Relaxed structures from a DFT study of the aqueous cleavage of the W-O bond of WO2(OH)-OWO2OH (a cluster model of WO3) by water (helped by NH3); 3 further explicit waters, hydrolysis

They can include metastable forms and fragments. Learned potentials proposed many of the starting structures.

The reactants' complex (13 H, 1 N, 11 O and 2 W atoms, singlet), relaxed in B3LYP-D4 in a continuum of water:
27
pbc="F F F"
O 0.215 3.02 0.069
W 1.425 1.77 -0.259
O 1.339 1.31 -1.98
O 3.024 2.415 0.08
O 1.112 0.261 0.802
W 0.212 -1.388 1.327
O 0.554 -2.313 -0.116
O -1.294 -2.373 2.046
O 1.358 -1.971 2.491
O -1.541 -0.434 0.187
N 2.075 -1.423 -2.295
O -1.868 1.963 1.442
O -0.534 0.156 2.904
O -1.056 -0.023 -2.406
H 1.745 -1.815 -3.184
H 3.075 -1.622 -2.189
H 1.912 -0.393 -2.28
H -1.371 -0.285 -0.788
H -2.142 -2.227 1.596
H 1.541 -1.847 -1.504
H -1.835 0.435 0.549
H -2.603 2.55 1.673
H -1.196 2.504 0.956
H -1.048 0.911 2.509
H -1.123 -0.25 3.56
H -0.244 0.535 -2.373
H -1.734 0.534 -2.818

The products' complex (13 H, 1 N, 11 O and 2 W atoms, singlet), relaxed in B3LYP-D4 in a continuum of water:
27
pbc="F F F"
O 1.153 -0.951 -1.588
W 1.185 -2.21 -0.314
O 2.181 -3.547 -0.849
O -0.54 -2.869 0.025
O 1.898 -1.505 1.145
W 0.012 1.77 1.941
O -0.038 3.185 2.974
O -1.438 0.796 2.2
O 1.56 0.787 2.362
O 0.079 2.282 0.224
N 2.619 1.386 -0.877
O -2.453 -1.334 0.972
O -2.992 -0.116 -1.385
O -0.679 0.869 -1.763
H -1.265 -2.294 0.424
H 1.707 -0.103 1.908
H -3.216 -0.768 -2.067
H -0.445 1.465 -0.959
H 2.238 0.477 -1.218
H 1.825 1.914 -0.465
H 3.033 1.912 -1.654
H -2.093 -0.56 1.488
H -3.124 -1.753 1.532
H 3.331 1.218 -0.159
H -2.912 -0.628 -0.539
H -1.623 0.466 -1.62
H -0.003 0.11 -1.737
